Relaxed surfaces of Cd5PbB2O10 (Pnma)

Miller indices refer to the conventional cell with roughly a = 10.2 Å, b = 6.8 Å, c = 13.2 Å. A slab's termination, or an adsorbate's site, needn't be the most stable one. Unless it was free, the lattice is the bulk crystal's, which may come from another functional.

A (110) slab (16 B, 40 Cd, 80 O and 8 Pb atoms), relaxed in r2SCAN:
144
Lattice="12.2225 0 0 0 13.1901 0 0 0 25.5393" pbc="T T F"
O 7.773 4.487 7.805
Cd 6.604 6.222 7.833
O 10.812 8.362 7.815
O 4.447 11.488 7.761
O 1.768 9.692 7.936
O 10.623 1.132 8.003
O 1.873 2.377 8.032
O 4.571 5.4 8.008
O 7.821 10.266 8.195
O 7.953 12.621 8.173
Cd 2.524 4.666 8.418
O 1.985 7.319 8.352
B 2.465 8.59 8.427
Cd 12.027 6.824 8.521
Cd 11.769 10.093 8.51
B 8.533 11.399 8.509
Pb 8.696 1.502 8.561
Cd 11.987 2.709 8.601
B 8.865 4.703 8.649
Cd 8.846 8.325 8.581
Cd 5.663 9.844 8.555
Pb 2.535 11.666 8.596
Cd 5.709 13.014 8.557
Cd 5.694 3.663 8.735
B 2.91 1.92 8.785
O 6.654 1.769 8.869
O 3.284 0.59 8.998
O 9.254 5.953 9.037
O 0.508 11.994 9.041
O 9.52 3.549 9.089
O 0.406 4.776 9.088
O 6.494 7.851 9.132
O 3.677 8.83 9.082
O 9.755 11.305 9.169
O 3.724 2.871 9.393
Cd 4.169 6.76 9.731
Cd 10.961 13.089 9.931
O 8.942 1.08 10.673
O 12 1.779 10.727
O 5.915 4.734 10.728
O 2.857 11.408 10.681
O 8.809 8.432 10.828
O 6.01 12.564 10.798
O 2.714 5.456 10.863
O 12.193 7.165 10.894
O 12.118 9.541 10.866
O 6.004 10.17 10.858
Cd 9.872 6.569 11.235
B 6.607 11.386 11.214
Cd 6.757 1.566 11.273
Pb 0.67 5.025 11.27
Pb 6.787 8.034 11.326
B 0.544 8.391 11.269
Cd 9.865 10.222 11.33
Cd 3.716 0.091 11.358
Cd 9.953 2.89 11.389
Cd 3.731 9.601 11.39
B 0.921 1.775 11.513
Cd 3.925 3.729 11.524
B 7.052 4.757 11.494
Cd 0.779 11.594 11.462
O 10.885 4.738 11.843
O 4.721 7.641 11.776
O 1.512 0.616 11.949
O 1.49 3.008 11.862
O 7.684 3.589 11.901
O 7.615 5.983 11.881
O 1.717 8.447 12.005
O 7.765 11.365 11.951
O 4.757 1.833 12.124
O 10.792 12.067 12.089
Cd 8.884 0.015 12.683
Cd 2.889 6.61 12.856
O 7.016 8.429 13.415
O 10.055 1.852 13.535
O 0.98 5.472 13.45
O 4.008 4.77 13.588
O 10.261 7.211 13.59
O 4.089 10.184 13.638
O 10.283 9.603 13.677
O 0.888 11.333 13.696
O 4.157 12.578 13.658
O 7.051 1.046 13.763
B 10.852 8.37 14.026
Cd 7.847 10.324 14.016
B 4.72 11.352 14.046
Cd 8.041 3.006 14.15
Cd 10.994 4.999 14.077
Pb 4.986 1.439 14.214
Cd 1.908 3.627 14.209
Cd 8.056 6.687 14.182
Cd 1.82 9.485 14.15
B 11.228 1.796 14.27
B 5.165 4.791 14.325
Cd 5.016 8.161 14.267
Pb 11.103 11.62 14.269
Cd 1.901 13.164 14.304
O 11.802 0.57 14.645
O 2.964 1.837 14.712
O 11.877 2.946 14.673
O 5.769 3.575 14.681
O 5.763 5.969 14.741
O 9.059 12.051 14.676
O 11.996 8.374 14.812
O 5.857 11.329 14.811
O 8.916 4.813 14.859
O 2.831 7.675 14.867
Cd 0.812 6.494 15.608
Cd 7.603 0.165 15.809
O 8.049 9.466 16.146
O 5.279 1.256 16.407
O 2.018 4.709 16.37
O 2.253 10.144 16.45
O 8.096 2.235 16.457
O 11.264 5.399 16.498
O 8.489 7.185 16.541
O 11.367 11.371 16.451
O 2.518 12.548 16.502
O 5.119 8.364 16.67
B 8.863 8.515 16.754
Cd 6.079 10.258 16.805
Pb 9.237 5.071 16.944
Cd 12.008 9.304 16.938
B 2.907 11.298 16.891
Cd 11.968 0.229 17.019
Cd 2.927 1.73 16.958
Cd 6.109 3.249 16.984
Cd 0.003 3.498 17.029
B 3.239 4.804 17.03
Cd 6.064 6.419 16.982
Pb 3.076 8.097 16.979
B 9.308 1.995 17.112
Cd 9.248 11.261 17.121
O 9.787 0.724 17.187
O 3.952 3.671 17.344
O 3.82 6.026 17.366
O 1.15 7.727 17.537
O 9.9 8.972 17.507
O 7.202 11.995 17.532
O 10.004 3.097 17.603
O 0.96 1.767 17.724
O 4 11.082 17.734
Cd 5.169 12.817 17.706
O 7.325 4.892 17.779

A (010) slab (16 B, 40 Cd, 80 O and 8 Pb atoms), relaxed in r2SCAN:
144
Lattice="10.1616 0 0 0 13.1901 0 0 0 28.237" pbc="T T F"
O 9.229 11.351 7.215
O 1.113 1.806 7.354
O 8.925 5.319 7.513
O 1.304 7.917 7.486
Cd 0.186 9.637 7.473
Cd 0.041 13.148 7.465
Cd 10.095 3.542 7.596
Cd 0.208 6.633 8.861
Cd 7.883 11.409 8.939
O 8.511 0.521 8.963
O 6.401 1.701 8.98
B 7.773 1.691 9.011
O 3.481 3.547 8.995
O 1.348 4.64 8.999
Cd 2.723 8.184 9.004
O 8.881 8.434 9.035
O 3.894 11.516 8.99
O 1.792 12.745 8.959
Pb 2.39 1.694 9.081
O 8.44 2.924 9.081
B 2.732 4.754 9.058
Pb 7.644 5.16 9.099
O 6.791 7.185 9.121
B 7.499 8.397 9.097
B 2.521 11.529 9.065
O 3.4 5.912 9.199
O 6.758 9.553 9.154
O 1.78 10.392 9.205
Cd 5.247 13.143 9.179
O 6.237 4.738 10.547
O 3.871 1.117 10.562
Cd 5.134 2.925 10.608
Cd 5.067 6.598 10.608
Cd 5.094 10.225 10.564
O 1.041 1.858 10.677
O 9.062 5.525 10.664
Cd 0.002 9.503 10.735
O 3.946 8.453 10.767
O 9.07 11.324 10.833
Cd 10.136 13.18 10.794
Cd 0.019 3.696 10.893
O 1.149 7.665 10.9
O 6.257 12.089 10.86
O 3.548 3.624 12.348
Cd 4.943 0.018 12.427
O 8.489 0.591 12.421
Cd 2.439 1.607 12.445
B 7.803 1.817 12.411
O 6.415 1.868 12.352
B 2.785 4.782 12.415
Cd 7.505 5.019 12.433
O 3.471 6.007 12.436
Cd 10.016 6.6 12.443
O 6.649 7.216 12.401
Pb 2.592 8.126 12.407
B 7.357 8.402 12.427
O 6.638 9.615 12.42
O 3.671 11.346 12.357
B 2.295 11.385 12.413
Pb 7.668 11.611 12.418
O 1.579 12.568 12.409
O 8.559 2.977 12.465
O 1.4 4.732 12.47
O 8.732 8.469 12.461
O 1.596 10.165 12.486
O 1.148 7.68 14.043
O 3.946 8.446 14.007
Cd 4.999 10.288 14.046
O 9.031 11.346 14.024
O 6.224 12.108 13.998
Cd 10.149 0.011 14.145
Cd 5.122 2.93 14.067
Cd 5.093 6.606 14.092
O 3.933 1.084 14.194
O 1.135 1.851 14.23
Cd 0.081 3.693 14.191
O 6.212 4.751 14.213
O 9.018 5.513 14.239
Cd 10.121 9.525 14.17
Cd 5.226 0.005 15.794
O 8.593 0.621 15.836
Pb 2.488 1.531 15.83
B 7.885 1.807 15.81
O 6.51 1.874 15.776
O 8.604 3.02 15.817
O 3.485 3.57 15.751
B 2.786 4.79 15.824
Pb 7.575 5.016 15.819
O 3.502 5.973 15.828
Cd 0.137 6.613 15.81
O 6.753 7.186 15.816
Cd 2.642 8.202 15.792
B 7.44 8.412 15.826
O 6.684 9.572 15.772
O 3.681 11.327 15.767
B 2.296 11.378 15.822
Cd 7.737 11.614 15.804
O 1.61 12.602 15.802
O 1.409 4.751 15.88
O 8.828 8.463 15.885
O 1.533 10.219 15.889
O 3.931 1.07 17.337
Cd 5.061 10.291 17.344
O 6.173 4.728 17.404
O 8.985 5.494 17.377
Cd 5.106 6.585 17.443
O 1.134 1.858 17.47
Cd 5.079 2.908 17.502
Cd 0.014 0.003 17.629
O 4.04 8.453 17.56
Cd 10.109 9.52 17.629
O 6.181 12.12 17.573
Cd 10.149 3.63 17.673
O 1.21 7.712 17.675
O 9.006 11.333 17.69
O 3.301 3.797 19.032
O 1.681 12.507 19.038
O 8.451 0.59 19.116
B 7.743 1.802 19.14
O 8.484 2.958 19.083
Cd 9.996 6.548 19.058
Pb 7.599 11.755 19.138
Cd 2.358 1.589 19.233
O 6.362 1.839 19.202
O 1.187 4.921 19.247
B 2.56 4.934 19.172
Pb 2.691 8.289 19.156
B 7.47 8.286 19.226
O 6.802 9.519 19.156
O 1.6 10.142 19.242
O 3.733 11.235 19.238
B 2.349 11.349 19.179
Cd 7.359 4.814 19.298
O 3.289 6.15 19.278
O 6.731 7.116 19.274
O 8.841 8.296 19.257
Cd 4.873 0.038 19.376
Cd 5.148 10.137 20.641
O 6.317 11.914 20.724
O 3.777 1.322 20.751
Cd 4.895 3.042 20.764
Cd 5.04 6.553 20.772
O 3.968 8.401 20.883
O 6.014 4.756 21.022

A (111) slab (16 B, 40 Cd, 80 O and 8 Pb atoms), relaxed in r2SCAN with the first 57 atoms held:
144
Lattice="12.2225 0 0 3.7743 14.348 0 0 0 25.7272" pbc="T T F"
B 11.23 2.739 10.873
O 4.78 9.069 10.963
O 6.024 11.769 10.955
Cd 8.054 3.793 11.224
Cd 3.719 10.987 11.179
O 2.891 2.584 11.284
O 4.012 5.7 11.337
O 15.1 12.938 11.263
Cd 7.185 0.504 11.419
Cd 2.961 7.712 11.434
O 13.918 9.748 11.385
Cd 1.931 4.466 11.531
Cd 9.841 11.673 11.453
O 13.234 6.466 11.552
O 11.871 3.629 11.721
B 6.615 12.733 11.797
O 5.749 4.171 11.945
O 6.027 13.976 11.902
Cd 10.968 5.727 11.963
B 5.157 5.447 12.061
Cd 13.027 12.856 12.068
O 5.235 1.279 12.403
O 10.251 7.968 12.401
O 7.761 12.385 12.481
Cd 0 0 12.644
O 8.895 5.201 12.578
Cd 7.998 7.174 12.644
O 7.101 9.147 12.711
O 8.236 1.963 12.808
O 5.745 6.38 12.888
O 10.761 13.069 12.886
Cd 2.97 1.492 13.221
B 10.84 8.901 13.228
Cd 5.029 8.621 13.326
O 10.248 10.177 13.344
O 9.969 0.372 13.387
B 9.381 1.615 13.492
O 4.126 10.719 13.568
O 2.763 7.881 13.737
Cd 6.155 2.675 13.835
Cd 14.066 9.882 13.758
O 2.079 4.6 13.904
Cd 13.036 6.636 13.855
Cd 8.812 13.844 13.869
O 0.897 1.41 14.026
O 11.985 8.648 13.952
O 13.106 11.764 14.005
Cd 12.278 3.361 14.11
Cd 7.943 10.555 14.065
O 9.973 2.579 14.334
O 11.217 5.279 14.326
B 4.767 11.609 14.416
O 3.872 3.115 14.572
B 3.231 4.343 14.631
Pb 9.139 4.661 14.62
O 4.201 12.888 14.551
Pb 11.082 11.821 14.654
O 1.343 3.181 7.504
O 8.733 3.452 7.477
O 14.548 10.106 7.548
O 12.321 5.225 7.887
Cd 3.154 2.331 7.983
O 13.706 12.393 7.961
Cd 6.83 4.142 8.142
B 14.626 11.32 8.062
B 13.364 4.346 8.175
O 7.915 12.997 8.43
Cd 10.139 4.792 8.512
Cd 4.054 9.214 8.532
O 6.039 10.04 8.584
Cd 5.909 12.236 8.635
O 4.754 3.645 8.685
O 6.13 6.37 8.721
O 4.701 14.19 8.651
Cd 8.881 1.825 8.762
O 3.515 11.682 8.875
Cd 11.742 12.583 8.923
Cd 4.056 5.751 9.07
O 2.687 7.488 9.133
B 8.616 13.877 9.12
O 1.966 4.763 9.22
O 4.273 0.853 9.301
Pb 14.983 13.769 9.33
Pb 12.893 6.869 9.402
B 7.241 6.473 9.524
O 8.082 5.371 9.594
O 9.887 13.602 9.7
O 10.833 6.497 9.781
O 12.2 8.992 9.842
O 12.915 14.334 9.791
O 6.989 2.288 10.032
Cd 1.76 1.045 10.205
O 10.115 3.135 10.181
Cd 9.966 8.454 10.172
O 8.845 10.239 10.237
O 7.623 7.576 10.273
Pb 6.826 9.657 10.53
Pb 4.944 2.554 10.602
B 12.789 9.966 10.624
O 11.781 1.46 10.706
O 12.152 11.23 10.666
O 7.086 4.152 15.046
O 8.367 6.713 15.029
Cd 6.02 5.986 15.07
O 5.917 11.264 15.088
O 9.002 12.081 15.234
O 6.158 0.869 15.411
O 3.17 0.048 15.491
O 3.778 5.324 15.451
O 5.283 7.924 15.487
Cd 13.99 13.035 15.663
O 11.758 13.625 15.711
Pb 1.044 0.314 15.817
B 8.938 7.712 15.834
B 7.423 0.512 15.929
O 8.297 8.928 15.862
Pb 3.226 7.693 16.037
O 14.18 9.513 16.053
Cd 11.988 8.784 16.231
O 13.091 6.88 16.307
Cd 4.225 1.798 16.483
O 11.246 10.739 16.508
Cd 7.167 12.554 16.528
O 11.398 0.321 16.629
Cd 10.295 2.133 16.583
Cd 11.218 5.553 16.605
O 10.091 7.483 16.555
O 8.159 1.409 16.661
O 12.311 3.51 16.696
O 9.412 4.181 16.743
Cd 6.046 9.604 16.764
B 2.904 10.326 16.792
O 15.009 11.631 16.912
O 1.921 1.956 17.005
Cd 7.322 3.339 17.12
Cd 9.284 10.491 17.156
B 1.278 3.151 17.302
O 3.925 9.513 17.258
Cd 4.171 4.758 17.705
O 5.34 3.09 17.792
O 7.362 10.966 17.846
O 3.45 6.719 17.948
Cd 13.675 5.991 18.144
O 1.947 3.964 18.193
